Relaxed structures from a DFT study of SiHCl3 adsorbed on Si(100)-(2×1), with one Cl on each dimer atom

They can include metastable forms and reference structures, such as a clean host or a free molecule. Learned potentials proposed many of the starting structures, and made any amorphous part.

A slab (Cl11H17Si57), relaxed in r2SCAN+rVV10 with the first 32 atoms held:
85
Lattice="10.8715 0 0 0 10.8715 0 0 0 32" pbc="T T F"
H 0.805 0.805 5.004
H 6.24 0.804 5
H 1.913 1.913 5.004
H 7.35 1.914 5
H 3.523 3.523 5.004
H 8.958 3.522 5
H 4.63 4.63 5.004
H 10.068 4.632 5
H 0.804 6.24 5
H 6.241 6.241 5.004
H 7.348 7.348 5.004
H 1.914 7.35 5
H 3.522 8.958 5
H 8.959 8.959 5.004
H 4.632 10.068 5
H 10.066 10.066 5.004
Si 0 0 5.927
Si 5.436 0 5.927
Si 2.718 2.718 5.927
Si 8.154 2.718 5.927
Si 0 5.436 5.927
Si 5.436 5.436 5.927
Si 2.718 8.154 5.927
Si 8.154 8.154 5.927
Si 4.077 1.359 7.286
Si 9.513 1.359 7.286
Si 1.359 4.077 7.286
Si 6.795 4.077 7.286
Si 4.077 6.795 7.286
Si 9.513 6.795 7.286
Si 1.359 9.513 7.286
Si 6.795 9.513 7.286
Si 8.133 0.022 8.642
Si 5.457 2.696 8.643
Si 10.85 2.74 8.641
Si 8.176 5.415 8.643
Si 2.696 5.458 8.642
Si 0.022 8.132 8.644
Si 5.414 8.176 8.642
Si 2.74 10.85 8.643
Si 1.357 1.359 9.921
Si 4.076 4.078 9.922
Si 6.795 6.797 9.922
Si 9.513 9.514 9.923
Si 6.795 1.358 10.076
Si 9.515 4.077 10.076
Si 1.361 6.795 10.078
Si 4.077 9.511 10.077
Si 0 0.001 11.246
Si 2.713 2.72 11.241
Si 5.435 5.438 11.242
Si 8.153 8.157 11.245
Si 8.156 2.717 11.471
Si 0.002 5.436 11.474
Si 2.719 8.153 11.477
Si 5.437 10.869 11.472
Si 9.579 1.294 12.727
Si 4.008 1.423 12.714
Si 1.425 4.012 12.729
Si 6.732 4.144 12.716
Si 4.144 6.729 12.729
Si 9.449 6.862 12.721
Si 6.861 9.448 12.73
Si 1.295 9.58 12.727
Si 2.217 0.506 13.939
Si 0.503 2.215 13.942
Si 4.936 3.216 13.921
Si 3.227 4.928 13.941
Si 7.655 5.937 13.932
Si 5.944 7.646 13.942
Si 10.369 8.657 13.939
Si 8.658 10.37 13.943
Cl 5.441 2.682 15.842
Cl 2.721 0.013 15.874
Cl 8.166 0.001 15.878
Cl 0.004 2.71 15.878
Cl 2.747 5.407 15.885
Cl 8.162 5.425 15.859
Cl 5.455 8.135 15.883
Cl 10.869 8.154 15.872
Cl 7.925 2.885 18.512
Cl 5.658 5.316 18.622
Cl 4.796 2.202 19.375
Si 6.279 3.585 19.479
H 6.615 3.832 20.884

A slab (Cl11H17Si57), relaxed in r2SCAN+rVV10 with the first 32 atoms held:
85
Lattice="10.8715 0 0 0 10.8715 0 0 0 32" pbc="T T F"
H 0.805 0.805 5.004
H 6.24 0.804 5
H 1.913 1.913 5.004
H 7.35 1.914 5
H 3.523 3.523 5.004
H 8.958 3.522 5
H 4.63 4.63 5.004
H 10.068 4.632 5
H 0.804 6.24 5
H 6.241 6.241 5.004
H 7.348 7.348 5.004
H 1.914 7.35 5
H 3.522 8.958 5
H 8.959 8.959 5.004
H 4.632 10.068 5
H 10.066 10.066 5.004
Si 0 0 5.927
Si 5.436 0 5.927
Si 2.718 2.718 5.927
Si 8.154 2.718 5.927
Si 0 5.436 5.927
Si 5.436 5.436 5.927
Si 2.718 8.154 5.927
Si 8.154 8.154 5.927
Si 4.077 1.359 7.286
Si 9.513 1.359 7.286
Si 1.359 4.077 7.286
Si 6.795 4.077 7.286
Si 4.077 6.795 7.286
Si 9.513 6.795 7.286
Si 1.359 9.513 7.286
Si 6.795 9.513 7.286
Si 8.132 0.023 8.642
Si 5.457 2.697 8.644
Si 10.85 2.74 8.642
Si 8.175 5.414 8.643
Si 2.697 5.457 8.643
Si 0.022 8.132 8.643
Si 5.414 8.176 8.642
Si 2.74 10.85 8.643
Si 1.36 1.362 9.921
Si 4.077 4.077 9.926
Si 6.792 6.794 9.921
Si 9.512 9.513 9.921
Si 6.795 1.359 10.078
Si 9.513 4.076 10.077
Si 1.36 6.794 10.077
Si 4.078 9.513 10.077
Si 0 0.003 11.239
Si 2.717 2.718 11.248
Si 5.436 5.437 11.248
Si 8.151 8.154 11.239
Si 5.436 0 11.475
Si 8.154 2.718 11.475
Si 0.001 5.434 11.473
Si 2.72 8.153 11.473
Si 9.579 1.293 12.723
Si 4.011 1.423 12.729
Si 1.423 4.011 12.73
Si 6.73 4.143 12.728
Si 4.143 6.73 12.73
Si 9.444 6.859 12.716
Si 6.861 9.446 12.723
Si 1.294 9.581 12.716
Si 2.213 0.5 13.94
Si 0.503 2.212 13.941
Si 4.932 3.221 13.941
Si 3.221 4.933 13.943
Si 7.654 5.941 13.939
Si 5.942 7.651 13.941
Si 10.371 8.654 13.922
Si 8.659 10.366 13.935
Cl 0.032 8.119 15.837
Cl 8.156 0 15.864
Cl 0.006 2.698 15.88
Cl 5.429 2.725 15.876
Cl 2.728 5.426 15.88
Cl 8.157 5.454 15.875
Cl 5.454 8.148 15.879
Cl 2.698 10.868 15.876
Cl 8.299 8.318 18.594
Cl 10.699 10.623 18.633
Cl 0.553 7.45 19.288
Si 10.023 8.909 19.486
H 9.775 9.144 20.912

A slab (Cl11H17Si57), relaxed in r2SCAN+rVV10 with the first 32 atoms held:
85
Lattice="10.8715 0 0 0 10.8715 0 0 0 32" pbc="T T F"
H 0.805 0.805 5.004
H 6.24 0.804 5
H 1.913 1.913 5.004
H 7.35 1.914 5
H 3.523 3.523 5.004
H 8.958 3.522 5
H 4.63 4.63 5.004
H 10.068 4.632 5
H 0.804 6.24 5
H 6.241 6.241 5.004
H 7.348 7.348 5.004
H 1.914 7.35 5
H 3.522 8.958 5
H 8.959 8.959 5.004
H 4.632 10.068 5
H 10.066 10.066 5.004
Si 0 0 5.927
Si 5.436 0 5.927
Si 2.718 2.718 5.927
Si 8.154 2.718 5.927
Si 0 5.436 5.927
Si 5.436 5.436 5.927
Si 2.718 8.154 5.927
Si 8.154 8.154 5.927
Si 4.077 1.359 7.286
Si 9.513 1.359 7.286
Si 1.359 4.077 7.286
Si 6.795 4.077 7.286
Si 4.077 6.795 7.286
Si 9.513 6.795 7.286
Si 1.359 9.513 7.286
Si 6.795 9.513 7.286
Si 8.131 0.022 8.642
Si 5.457 2.696 8.643
Si 10.85 2.74 8.643
Si 8.176 5.414 8.643
Si 2.696 5.457 8.643
Si 0.022 8.131 8.642
Si 5.415 8.176 8.643
Si 2.74 10.85 8.643
Si 1.36 1.359 9.922
Si 4.077 4.077 9.923
Si 6.796 6.795 9.922
Si 9.511 9.511 9.92
Si 6.794 1.359 10.078
Si 9.513 4.077 10.078
Si 1.359 6.794 10.077
Si 4.077 9.513 10.077
Si 2.718 2.718 11.246
Si 5.438 5.436 11.244
Si 8.154 8.153 11.246
Si 10.87 10.869 11.239
Si 5.436 0 11.476
Si 8.153 2.718 11.474
Si 0 5.436 11.475
Si 2.718 8.153 11.473
Si 9.578 1.29 12.72
Si 4.012 1.425 12.728
Si 1.425 4.011 12.727
Si 6.73 4.143 12.726
Si 4.145 6.73 12.723
Si 9.448 6.86 12.727
Si 6.861 9.447 12.727
Si 1.29 9.577 12.72
Si 2.214 0.499 13.934
Si 0.5 2.212 13.935
Si 4.933 3.223 13.941
Si 3.222 4.936 13.936
Si 7.651 5.939 13.941
Si 5.94 7.65 13.94
Si 10.369 8.657 13.941
Si 8.658 10.368 13.94
Cl 5.441 2.73 15.876
Cl 10.829 2.716 15.859
Cl 8.148 5.445 15.876
Cl 2.718 5.453 15.865
Cl 5.445 8.143 15.876
Cl 10.866 8.162 15.875
Cl 2.717 10.832 15.857
Cl 8.163 10.866 15.874
H 2.704 2.686 17.26
Si 2.369 2.697 18.683
Cl 1.25 4.34 19.109
Cl 1.312 1.028 19.156
Cl 4.089 2.742 19.763

A slab (Cl11H17Si57), relaxed in r2SCAN+rVV10 with the first 32 atoms held:
85
Lattice="10.8715 0 0 0 10.8715 0 0 0 32" pbc="T T F"
H 0.805 0.805 5.004
H 6.24 0.804 5
H 1.913 1.913 5.004
H 7.35 1.914 5
H 3.523 3.523 5.004
H 8.958 3.522 5
H 4.63 4.63 5.004
H 10.068 4.632 5
H 0.804 6.24 5
H 6.241 6.241 5.004
H 7.348 7.348 5.004
H 1.914 7.35 5
H 3.522 8.958 5
H 8.959 8.959 5.004
H 4.632 10.068 5
H 10.066 10.066 5.004
Si 0 0 5.927
Si 5.436 0 5.927
Si 2.718 2.718 5.927
Si 8.154 2.718 5.927
Si 0 5.436 5.927
Si 5.436 5.436 5.927
Si 2.718 8.154 5.927
Si 8.154 8.154 5.927
Si 4.077 1.359 7.286
Si 9.513 1.359 7.286
Si 1.359 4.077 7.286
Si 6.795 4.077 7.286
Si 4.077 6.795 7.286
Si 9.513 6.795 7.286
Si 1.359 9.513 7.286
Si 6.795 9.513 7.286
Si 8.131 0.022 8.643
Si 5.457 2.696 8.643
Si 10.85 2.74 8.643
Si 8.176 5.415 8.642
Si 2.696 5.457 8.643
Si 0.022 8.132 8.642
Si 5.414 8.176 8.643
Si 2.74 10.851 8.643
Si 1.36 1.359 9.923
Si 4.077 4.077 9.924
Si 6.796 6.796 9.922
Si 9.512 9.511 9.921
Si 6.793 1.359 10.078
Si 9.513 4.077 10.078
Si 1.359 6.795 10.077
Si 4.077 9.514 10.078
Si 2.718 2.718 11.248
Si 5.438 5.436 11.242
Si 8.154 8.154 11.245
Si -0.001 10.869 11.241
Si 5.435 0.001 11.477
Si 8.152 2.719 11.473
Si -0.001 5.437 11.475
Si 2.718 8.155 11.473
Si 9.576 1.29 12.719
Si 4.011 1.426 12.731
Si 1.423 4.013 12.727
Si 6.729 4.144 12.726
Si 4.146 6.732 12.72
Si 9.447 6.861 12.726
Si 6.86 9.447 12.726
Si 1.291 9.578 12.723
Si 2.211 0.502 13.938
Si 0.498 2.213 13.933
Si 4.932 3.226 13.941
Si 3.222 4.939 13.933
Si 7.651 5.94 13.941
Si 5.94 7.651 13.94
Si 10.368 8.658 13.941
Si 8.657 10.368 13.94
Cl 5.44 2.739 15.877
Cl 10.833 2.711 15.86
Cl 8.149 5.445 15.875
Cl 2.719 5.47 15.86
Cl 5.442 8.147 15.874
Cl 10.863 8.162 15.876
Cl 2.701 10.856 15.871
Cl 8.162 10.867 15.874
H 2.701 2.744 17.278
Si 2.415 2.881 18.706
Cl 1.067 4.374 19.001
Cl 1.646 1.139 19.411
Cl 4.136 3.322 19.691
